Relaxed structures: Pmmn RuB2(110) on I-4 ZnGa2S4(100)

5 cells of RuB2(110) on 2 of ZnGa2S4(100), with [1-10] along [010]; the film is strained by +2.4% and −3.2% in the plane and +0.6% along its normal. The learned potential PET-MAD placed the film on the substrate, for up to three pairs of terminations. DFT then relaxed up to 6 Å on each side of the interface, with the rest of the substrate held and the rest of the film rigid, and the same atoms of each slab alone.

The interface (100 B, 28 Ga, 50 Ru, 56 S and 14 Zn atoms), relaxed in r2SCAN+rVV10:
248
Lattice="5.2788 0 0 0 20.6733 0 0 0 44.8" pbc="T T F"
S 1.373 1.212 7.253
S 1.373 11.549 7.253
S 3.924 3.956 7.366
S 3.924 14.292 7.366
Ga 2.604 2.518 8.494
Ga 2.604 12.855 8.494
Zn 0.304 0.399 8.976
Zn 0.304 10.736 8.976
Ga 4.95 4.748 9.089
Ga 4.95 15.085 9.089
S 3.95 6.545 10.006
S 1.383 8.983 10.049
S 3.95 16.881 10.006
S 1.383 19.32 10.049
S 3.9 1.396 10.113
S 1.371 3.785 10.098
S 3.9 11.732 10.113
S 1.371 14.122 10.098
Zn 2.616 5.214 11.432
Ga 0.016 7.769 11.406
Ga 2.666 10.332 11.397
Zn 2.616 15.55 11.432
Ga 0.016 18.106 11.406
Ga 2.666 20.668 11.397
S 1.312 1.339 12.67
S 4.01 3.832 12.709
S 3.907 8.981 12.743
S 1.312 11.676 12.67
S 4.01 14.169 12.709
S 3.907 19.317 12.743
S 1.33 6.544 12.805
S 1.33 16.881 12.805
Zn 0 0 14.048
Ga 2.639 2.584 14.048
Ga 0 5.168 14.048
Zn 0 10.337 14.048
Ga 2.639 12.921 14.048
Ga 0 15.505 14.048
S 3.942 6.524 15.308
S 3.942 16.861 15.308
S 3.976 1.356 15.428
S 1.26 3.813 15.385
S 1.38 8.981 15.351
S 3.976 11.692 15.428
S 1.26 14.149 15.385
S 1.38 19.318 15.351
Ga 2.639 0 16.688
Zn 2.639 5.168 16.688
Ga 0 7.753 16.688
Ga 2.639 10.337 16.688
Zn 2.639 15.505 16.688
Ga 0 18.089 16.688
S 1.302 1.356 17.947
S 1.302 11.692 17.947
S 4.019 3.813 17.99
S 3.899 8.981 18.024
S 4.019 14.149 17.99
S 3.899 19.318 18.024
S 1.337 6.524 18.067
S 1.337 16.861 18.067
Zn 0 0 19.327
Ga 2.639 2.584 19.327
Ga 0 5.168 19.327
Zn 0 10.337 19.327
Ga 2.639 12.921 19.327
Ga 0 15.505 19.327
S 3.936 16.912 20.53
S 3.942 6.516 20.595
S 1.387 8.914 20.583
S 1.362 19.281 20.57
S 4.027 1.379 20.684
S 1.289 3.821 20.678
S 3.942 11.665 20.73
S 1.248 14.161 20.671
Ga 2.739 20.583 21.823
Zn 2.512 15.675 21.917
Zn 2.608 5.203 22.044
Ga 0.025 7.714 21.97
Ga 2.657 10.208 21.959
Ga 0.002 18.076 21.957
S 3.997 14.396 23.144
S 4.269 4.011 23.189
S 1.144 11.431 23.173
S 3.949 19.339 23.256
S 1.586 1.053 23.39
S 3.966 8.92 23.352
S 1.318 6.591 23.453
S 1.201 16.911 23.464
Ga 2.513 12.989 24.051
Ga 3.15 2.417 24.31
Ga 4.665 15.965 24.783
Ga 5.045 5.474 24.885
Zn 0.275 9.963 24.923
Zn 2.231 19.954 24.966
S 1.667 3.924 25.348
S 4.647 1.005 25.391
S 3.635 11.577 25.433
S 1.265 14.289 25.487
B 4.151 16.39 26.799
B 4.089 20.58 26.838
B 1.53 5.072 26.883
B 1.468 9.184 26.924
B 4.163 12.292 27.028
B 4.122 8.071 27.061
B 1.497 13.363 27.086
B 1.479 17.571 27.077
B 1.469 0.978 27.228
B 4.114 3.93 27.22
Ru 4.889 5.947 27.367
Ru 2.236 19.652 27.438
Ru 2.25 3.046 27.526
Ru 2.288 7.232 27.502
Ru 4.954 10.043 27.513
Ru 2.278 11.35 27.492
Ru 4.897 14.284 27.527
Ru 2.253 15.513 27.469
Ru 4.947 18.404 27.509
Ru 4.902 1.892 27.571
B 3.064 17.493 27.749
B 0.395 8.046 27.819
B 2.995 9.233 27.774
B 0.34 16.4 27.843
B 3.027 0.942 27.934
B 0.391 3.991 27.93
B 2.97 5.132 27.871
B 0.361 12.216 27.888
B 3.016 13.379 27.923
B 0.296 20.473 27.869
B 0.034 0.948 29.442
B 2.68 3.979 29.43
B 0.044 5.114 29.396
B 2.671 8.091 29.377
B 0.044 9.213 29.398
B 2.69 12.219 29.403
B 0.048 13.376 29.399
B 2.685 16.402 29.363
B 0.027 17.531 29.381
B 2.68 20.495 29.409
Ru 3.409 1.832 29.913
Ru 0.774 3.105 29.906
Ru 3.421 5.971 29.883
Ru 0.76 7.228 29.909
Ru 3.414 10.08 29.892
Ru 0.782 11.364 29.887
Ru 3.413 14.242 29.896
Ru 0.772 15.527 29.881
Ru 3.397 18.371 29.911
Ru 0.77 19.64 29.904
B 1.527 0.952 30.393
B 4.169 3.981 30.389
B 1.52 5.103 30.38
B 4.157 8.103 30.374
B 1.528 9.223 30.371
B 4.165 12.242 30.376
B 1.523 13.365 30.378
B 4.157 16.383 30.371
B 1.518 17.499 30.369
B 4.15 20.503 30.385
B 3.851 0.966 31.848
B 1.208 3.974 31.845
B 3.851 5.101 31.848
B 1.208 8.109 31.845
B 3.851 9.236 31.848
B 1.208 12.243 31.845
B 3.851 13.37 31.848
B 1.208 16.378 31.845
B 3.851 17.505 31.848
B 1.208 20.513 31.845
Ru 1.952 1.831 32.336
Ru 4.597 3.098 32.333
Ru 1.952 5.966 32.336
Ru 4.597 7.233 32.333
Ru 1.952 10.1 32.336
Ru 4.597 11.368 32.333
Ru 1.952 14.235 32.336
Ru 4.597 15.502 32.333
Ru 1.952 18.37 32.336
Ru 4.597 19.637 32.333
B 0.062 0.956 32.823
B 2.697 3.965 32.822
B 0.062 5.091 32.823
B 2.697 8.1 32.822
B 0.062 9.226 32.823
B 2.697 12.234 32.822
B 0.062 13.36 32.823
B 2.697 16.369 32.822
B 0.062 17.495 32.823
B 2.697 20.504 32.822
B 2.387 0.956 34.29
B 5.027 3.969 34.29
B 2.387 5.09 34.29
B 5.027 8.104 34.29
B 2.387 9.225 34.29
B 5.027 12.238 34.29
B 2.387 13.36 34.29
B 5.027 16.373 34.29
B 2.387 17.494 34.29
B 5.027 20.508 34.29
Ru 0.499 1.827 34.741
Ru 3.135 3.098 34.739
Ru 0.499 5.961 34.741
Ru 3.135 7.233 34.739
Ru 0.499 10.096 34.741
Ru 3.135 11.368 34.739
Ru 0.499 14.231 34.741
Ru 3.135 15.502 34.739
Ru 0.499 18.365 34.741
Ru 3.135 19.637 34.739
B 3.875 0.964 35.268
B 1.234 3.962 35.27
B 3.875 5.099 35.268
B 1.234 8.097 35.27
B 3.875 9.233 35.268
B 1.234 12.231 35.27
B 3.875 13.368 35.268
B 1.234 16.366 35.27
B 3.875 17.503 35.268
B 1.234 20.5 35.27
B 0.876 0.981 36.873
B 3.516 3.945 36.872
B 0.876 5.115 36.873
B 3.516 8.079 36.872
B 0.876 9.25 36.873
B 3.516 12.214 36.872
B 0.876 13.385 36.873
B 3.516 16.349 36.872
B 0.876 17.52 36.873
B 3.516 20.483 36.872
Ru 4.253 1.837 37.17
Ru 1.609 3.091 37.17
Ru 4.253 5.972 37.17
Ru 1.609 7.226 37.17
Ru 4.253 10.106 37.17
Ru 1.609 11.36 37.17
Ru 4.253 14.241 37.17
Ru 1.609 15.495 37.17
Ru 4.253 18.376 37.17
Ru 1.609 19.63 37.17
B 2.438 0.989 37.575
B 5.076 3.936 37.579
B 2.438 5.123 37.575
B 5.076 8.07 37.579
B 2.438 9.258 37.575
B 5.076 12.205 37.579
B 2.438 13.393 37.575
B 5.076 16.34 37.579
B 2.438 17.527 37.575
B 5.076 20.474 37.579

The strained slab of Pmmn RuB2(110) alone (100 B and 50 Ru atoms), relaxed in r2SCAN+rVV10:
150
Lattice="5.2788 0 0 0 20.6733 0 0 0 24" pbc="T T F"
B 0.446 3.917 6.666
B 4.097 3.929 6.734
B 4.137 12.199 6.745
B 1.5 13.378 6.747
B 4.134 16.333 6.748
B 4.13 20.479 6.748
B 1.516 0.96 6.755
B 1.567 5.123 6.771
B 4.138 8.06 6.751
B 1.507 9.226 6.752
B 1.499 17.511 6.75
Ru 4.948 1.793 7.133
Ru 2.303 3.062 7.197
Ru 4.951 5.946 7.172
Ru 2.322 7.23 7.212
Ru 4.951 10.099 7.19
Ru 2.314 11.341 7.199
Ru 4.947 14.237 7.192
Ru 2.308 15.474 7.197
Ru 4.945 18.37 7.193
Ru 2.313 19.595 7.199
B 3.043 0.97 7.502
B 0.411 8.061 7.487
B 3.057 9.244 7.508
B 0.413 12.207 7.487
B 3.051 13.37 7.497
B 0.41 16.341 7.492
B 3.05 17.502 7.5
B 0.412 20.476 7.473
B 3.063 5.084 7.571
B 0.052 0.976 9.054
B 2.664 3.948 9.08
B 0.05 5.108 9.069
B 2.691 8.094 9.085
B 0.054 9.229 9.072
B 2.695 12.225 9.076
B 0.056 13.362 9.072
B 2.695 16.361 9.077
B 0.057 17.499 9.072
B 2.694 20.498 9.075
Ru 3.424 1.839 9.591
Ru 0.788 3.076 9.643
Ru 3.424 5.966 9.603
Ru 0.777 7.228 9.591
Ru 3.424 10.097 9.599
Ru 0.784 11.361 9.593
Ru 3.425 14.228 9.594
Ru 0.784 15.495 9.593
Ru 3.427 18.365 9.597
Ru 0.782 19.632 9.59
B 1.531 0.95 10.048
B 4.19 3.966 10.031
B 1.529 5.082 10.043
B 4.175 8.105 10.063
B 1.534 9.218 10.06
B 4.177 12.239 10.06
B 1.538 13.35 10.058
B 4.178 16.373 10.06
B 1.537 17.487 10.057
B 4.179 20.515 10.055
B 3.857 0.958 11.534
B 1.214 3.966 11.531
B 3.857 5.093 11.534
B 1.214 8.1 11.531
B 3.857 9.227 11.534
B 1.214 12.235 11.531
B 3.857 13.362 11.534
B 1.214 16.37 11.531
B 3.857 17.497 11.534
B 1.214 20.504 11.531
Ru 1.959 1.822 12.022
Ru 4.603 3.09 12.019
Ru 1.959 5.957 12.022
Ru 4.603 7.224 12.019
Ru 1.959 10.092 12.022
Ru 4.603 11.359 12.019
Ru 1.959 14.226 12.022
Ru 4.603 15.494 12.019
Ru 1.959 18.361 12.022
Ru 4.603 19.628 12.019
B 0.068 0.948 12.509
B 2.704 3.956 12.508
B 0.068 5.082 12.509
B 2.704 8.091 12.508
B 0.068 9.217 12.509
B 2.704 12.226 12.508
B 0.068 13.352 12.509
B 2.704 16.36 12.508
B 0.068 17.486 12.509
B 2.704 20.495 12.508
B 2.394 0.947 13.976
B 5.034 3.96 13.976
B 2.394 5.082 13.976
B 5.034 8.095 13.976
B 2.394 9.216 13.976
B 5.034 12.23 13.976
B 2.394 13.351 13.976
B 5.034 16.364 13.976
B 2.394 17.486 13.976
B 5.034 20.499 13.976
Ru 0.506 1.818 14.427
Ru 3.142 3.09 14.425
Ru 0.506 5.953 14.427
Ru 3.142 7.224 14.425
Ru 0.506 10.087 14.427
Ru 3.142 11.359 14.425
Ru 0.506 14.222 14.427
Ru 3.142 15.494 14.425
Ru 0.506 18.357 14.427
Ru 3.142 19.628 14.425
B 3.881 0.956 14.954
B 1.241 3.953 14.956
B 3.881 5.09 14.954
B 1.241 8.088 14.956
B 3.881 9.225 14.954
B 1.241 12.223 14.956
B 3.881 13.36 14.954
B 1.241 16.357 14.956
B 3.881 17.494 14.954
B 1.241 20.492 14.956
B 0.883 0.972 16.559
B 3.523 3.936 16.558
B 0.883 5.107 16.559
B 3.523 8.071 16.558
B 0.883 9.242 16.559
B 3.523 12.205 16.558
B 0.883 13.376 16.559
B 3.523 16.34 16.558
B 0.883 17.511 16.559
B 3.523 20.475 16.558
Ru 4.26 1.828 16.856
Ru 1.616 3.082 16.856
Ru 4.26 5.963 16.856
Ru 1.616 7.217 16.856
Ru 4.26 10.098 16.856
Ru 1.616 11.352 16.856
Ru 4.26 14.232 16.856
Ru 1.616 15.486 16.856
Ru 4.26 18.367 16.856
Ru 1.616 19.621 16.856
B 2.445 0.98 17.262
B 5.083 3.927 17.265
B 2.445 5.114 17.262
B 5.083 8.062 17.265
B 2.445 9.249 17.262
B 5.083 12.197 17.265
B 2.445 13.384 17.262
B 5.083 16.331 17.265
B 2.445 17.518 17.262
B 5.083 20.466 17.265
